Relaxed structures: F-43m GaP(111)B on P-3m1 CaI2(0001)

4 cells of GaP(111)B on 3 of CaI2(0001), with [1-10] along [1-100]; the film is strained by +0.8% and +0.8% in the plane and −0.3% along its normal. The learned potential PET-MAD placed the film on the substrate, for up to three pairs of terminations. DFT then relaxed up to 6 Å on each side of the interface, with the rest of the substrate held and the rest of the film rigid, and the same atoms of each slab alone.

The interface (9 Ca, 32 Ga, 18 I and 32 P atoms), relaxed in r2SCAN+rVV10:
91
Lattice="0 7.7468 0 -6.7089 -3.8734 0 0 0 57.6" pbc="T T F"
I -2.238 1.289 6.975
I -4.475 5.162 6.975
I -0.002 5.162 6.975
Ca -4.476 -0.005 8.742
Ca -2.24 3.868 8.742
Ca -0.004 7.742 8.742
I -2.237 -1.291 10.519
I -4.473 2.583 10.519
I -0.001 2.583 10.519
I -4.473 -2.582 13.983
I -2.236 1.291 13.983
I 0 5.165 13.983
Ca -4.473 0 15.762
Ca 0 0 15.762
Ca -2.236 3.873 15.762
I -2.236 -1.291 17.541
I -4.473 2.582 17.541
I 0 2.582 17.541
I -6.68 1.319 20.954
I -2.274 1.308 20.954
I -4.467 5.13 20.954
Ca -4.476 -0.067 22.723
Ca -0.061 0.04 22.721
Ca -2.176 3.91 22.722
I -4.474 2.587 24.425
I -2.237 -1.287 24.537
I -0.002 2.585 24.494
Ga -4.474 2.61 27.411
P 0.001 2.613 28.38
P -3.422 4.431 28.549
P -3.421 0.792 28.552
P -6.574 2.612 28.552
Ga -2.236 -1.262 28.984
Ga -5.662 -3.072 29.424
Ga -5.662 0.551 29.426
Ga -2.092 2.613 29.425
P -2.236 -1.261 31.498
P -5.593 -3.193 31.748
P -5.593 0.671 31.75
P -2.232 2.613 31.749
Ga -4.446 -1.261 32.449
Ga -1.131 0.653 32.449
Ga -1.131 4.572 32.449
Ga -4.473 2.613 32.466
P -4.472 -1.261 34.813
P -1.117 0.675 34.813
P -4.472 2.612 34.813
P -1.117 4.549 34.813
Ga -6.708 -1.261 35.586
Ga -3.353 0.675 35.586
Ga -6.708 2.612 35.586
Ga -3.353 4.549 35.586
P -6.708 -1.261 37.942
P -3.354 0.675 37.942
P -6.708 2.612 37.942
P -3.354 4.549 37.942
Ga -5.59 -3.198 38.716
Ga -2.235 -1.261 38.716
Ga -5.59 0.675 38.716
Ga -2.235 2.612 38.716
P -5.59 -3.198 41.072
P -2.236 -1.261 41.072
P -5.59 0.675 41.072
P -2.236 2.612 41.072
Ga -4.471 -1.261 41.845
Ga -1.117 0.675 41.845
Ga -4.471 2.612 41.845
Ga -1.117 4.549 41.845
P -4.472 -1.261 44.201
P -1.117 0.675 44.201
P -4.472 2.612 44.201
P -1.117 4.549 44.201
Ga -6.708 -1.261 44.974
Ga -3.353 0.675 44.974
Ga -6.708 2.612 44.974
Ga -3.353 4.549 44.974
P -6.702 -1.262 47.321
P -3.359 0.668 47.322
P -3.359 4.553 47.321
P -0.002 6.484 47.328
Ga -2.237 2.611 48.049
Ga -5.587 -3.194 48.13
Ga -2.245 -1.263 48.131
Ga -5.587 0.667 48.133
P -5.48 -3.007 50.523
P -2.47 -1.265 50.526
P -5.481 0.474 50.528
P -2.237 2.607 50.462
Ga -1.041 0.53 50.625
Ga -4.632 2.608 50.623
Ga -1.042 4.685 50.624

The strained slab of F-43m GaP(111)B alone (32 Ga and 32 P atoms), relaxed in r2SCAN+rVV10:
64
Lattice="0 7.7468 0 -6.7089 -3.8734 0 0 0 38.4" pbc="T T F"
Ga -4.476 2.615 7.59
P -0.003 2.616 8.53
P -3.421 0.79 8.753
P -6.584 2.615 8.752
P -3.422 4.441 8.751
Ga -2.24 -1.258 9.165
Ga -5.671 -3.06 9.592
Ga -5.671 0.544 9.593
Ga -2.084 2.616 9.592
P -2.24 -1.259 11.676
P -5.597 -3.191 11.921
P -5.597 0.673 11.921
P -2.234 2.614 11.921
Ga -4.448 -1.259 12.621
Ga -1.135 0.653 12.621
Ga -4.476 2.614 12.635
Ga -1.135 4.575 12.622
P -4.477 -1.261 14.985
P -1.122 0.675 14.985
P -4.477 2.612 14.985
P -1.122 4.549 14.985
Ga -3.358 0.675 15.758
Ga -0.003 2.612 15.758
Ga -3.358 4.549 15.758
Ga -0.003 6.485 15.758
P -3.358 0.675 18.114
P -0.004 2.612 18.114
P -3.358 4.549 18.114
P -0.004 6.485 18.114
Ga -5.594 -3.198 18.888
Ga -2.24 -1.262 18.888
Ga -5.594 0.675 18.888
Ga -2.24 2.612 18.888
P -5.595 -3.198 21.243
P -2.24 -1.261 21.243
P -5.595 0.675 21.243
P -2.24 2.612 21.243
Ga -4.476 -1.262 22.017
Ga -1.122 0.675 22.017
Ga -4.476 2.612 22.017
Ga -1.122 4.549 22.017
P -4.477 -1.261 24.373
P -1.122 0.675 24.373
P -4.477 2.612 24.373
P -1.122 4.549 24.373
Ga -3.358 0.675 25.146
Ga -0.003 2.612 25.146
Ga -3.358 4.549 25.146
Ga -0.003 6.485 25.146
P -6.707 -1.262 27.493
P -3.364 0.668 27.494
P -3.364 4.553 27.493
P -0.006 6.484 27.5
Ga -2.241 2.611 28.221
Ga -5.592 -3.194 28.302
Ga -2.25 -1.263 28.303
Ga -5.592 0.667 28.305
P -2.242 2.607 30.634
P -5.485 -3.007 30.695
P -2.475 -1.266 30.698
P -5.485 0.474 30.7
Ga -1.046 0.53 30.797
Ga -4.637 2.607 30.795
Ga -1.047 4.685 30.796

The interface (9 Ca, 32 Ga, 18 I and 32 P atoms), relaxed in r2SCAN+rVV10:
91
Lattice="0 7.7468 0 -6.7089 -3.8734 0 0 0 60.48" pbc="T T F"
I -2.238 1.289 7.538
I -4.475 5.162 7.538
I -0.002 5.162 7.538
Ca -4.476 -0.005 9.304
Ca -2.24 3.868 9.304
Ca -0.004 7.742 9.304
I -2.237 -1.291 11.081
I -4.473 2.583 11.081
I -0.001 2.583 11.081
I -4.473 -2.582 14.545
I -2.236 1.291 14.545
I 0 5.165 14.545
Ca -4.473 0 16.324
Ca 0 0 16.324
Ca -2.236 3.873 16.324
I -2.236 -1.291 18.103
I -4.473 2.582 18.103
I 0 2.582 18.103
I -6.656 1.307 21.591
I -2.189 1.313 21.591
I -4.427 5.178 21.591
Ca -4.417 0.026 23.364
Ca -6.654 3.883 23.364
Ca -2.196 3.892 23.365
I -6.657 -1.273 25.102
I -2.184 6.474 25.105
I -4.422 2.6 25.199
P -4.462 -1.265 28.388
P -1.006 0.731 28.387
P -1.005 4.487 28.388
Ga -6.631 -1.265 29.381
Ga -3.031 0.248 29.362
Ga -3.031 4.97 29.363
Ga -0.411 6.483 29.363
P -6.63 -1.264 31.716
P -3.293 0.704 31.659
P -6.594 2.61 31.659
P -3.293 4.516 31.66
Ga -5.519 -3.187 32.446
Ga -5.519 0.659 32.447
Ga -2.142 2.609 32.446
Ga -2.157 6.484 32.431
P -5.513 0.673 34.8
P -2.159 2.609 34.8
P -5.513 4.546 34.8
P -2.159 6.483 34.8
Ga -4.394 -1.264 35.574
Ga -1.04 0.673 35.574
Ga -4.394 2.609 35.574
Ga -1.04 4.546 35.574
P -4.395 -1.264 37.929
P -1.04 0.673 37.929
P -4.395 2.609 37.929
P -1.04 4.546 37.929
Ga -6.631 -1.264 38.703
Ga -3.276 0.673 38.703
Ga -6.631 2.609 38.703
Ga -3.276 4.546 38.703
P -6.631 -1.264 41.059
P -3.277 0.673 41.059
P -6.631 2.609 41.059
P -3.277 4.546 41.059
Ga -5.513 0.673 41.832
Ga -2.158 2.609 41.832
Ga -5.513 4.546 41.832
Ga -2.158 6.483 41.832
P -5.513 0.673 44.188
P -2.159 2.609 44.188
P -5.513 4.546 44.188
P -2.159 6.483 44.188
Ga -4.394 -1.264 44.961
Ga -1.04 0.673 44.961
Ga -4.394 2.609 44.961
Ga -1.04 4.546 44.961
P -4.367 -1.314 47.329
P -1.041 0.669 47.287
P -4.366 2.657 47.329
P -1.103 4.545 47.328
Ga -6.625 -1.251 47.977
Ga -3.292 0.671 47.978
Ga -6.623 2.59 47.977
Ga -3.279 4.546 48.383
P -6.642 -1.272 50.316
P -3.269 0.671 50.318
P -6.639 2.613 50.317
Ga -5.513 0.67 50.593
P -3.283 4.542 50.924
Ga -5.767 -3.201 51.378
Ga -2.037 -1.053 51.382
Ga -2.037 2.392 51.387
P -1.041 0.671 52.89

The strained slab of F-43m GaP(111)B alone (32 Ga and 32 P atoms), relaxed in r2SCAN+rVV10:
64
Lattice="0 7.7468 0 -6.7089 -3.8734 0 0 0 38.4" pbc="T T F"
P -4.458 -1.261 6.966
P -1.004 0.733 6.966
P -1.005 4.492 6.966
Ga -3.029 0.252 7.947
Ga -3.029 4.973 7.948
Ga -0.409 6.486 7.947
Ga -6.628 -1.261 7.962
P -3.293 0.708 10.245
P -6.592 2.612 10.245
P -3.293 4.517 10.246
P -6.628 -1.261 10.299
Ga -5.519 -3.183 11.032
Ga -5.519 0.661 11.032
Ga -2.139 2.612 11.032
Ga -2.156 6.486 11.014
P -5.511 0.674 13.386
P -2.156 2.611 13.386
P -5.511 4.548 13.386
P -2.156 6.484 13.386
Ga -4.392 -1.263 14.159
Ga -1.038 0.674 14.159
Ga -4.392 2.611 14.159
Ga -1.038 4.548 14.159
P -4.393 -1.262 16.515
P -1.038 0.674 16.515
P -4.393 2.611 16.515
P -1.038 4.548 16.515
Ga -6.628 -1.263 17.288
Ga -3.274 0.674 17.288
Ga -6.628 2.611 17.288
Ga -3.274 4.548 17.288
P -6.629 -1.262 19.644
P -3.275 0.674 19.644
P -6.629 2.611 19.644
P -3.275 4.548 19.644
Ga -5.51 0.674 20.418
Ga -2.156 2.611 20.418
Ga -5.51 4.548 20.418
Ga -2.156 6.484 20.418
P -5.511 0.674 22.773
P -2.156 2.611 22.773
P -5.511 4.548 22.773
P -2.156 6.484 22.773
Ga -4.392 -1.263 23.547
Ga -1.038 0.674 23.547
Ga -4.392 2.611 23.547
Ga -1.038 4.548 23.547
P -4.365 -1.312 25.914
P -1.038 0.67 25.872
P -4.364 2.659 25.914
P -1.1 4.547 25.914
Ga -6.623 -1.25 26.563
Ga -3.29 0.673 26.563
Ga -6.621 2.592 26.563
Ga -3.277 4.547 26.968
P -6.64 -1.27 28.902
P -3.267 0.673 28.904
P -6.637 2.615 28.902
Ga -5.511 0.672 29.178
P -3.281 4.544 29.509
Ga -5.765 -3.2 29.964
Ga -2.035 -1.051 29.967
Ga -2.034 2.394 29.972
P -1.039 0.673 31.476
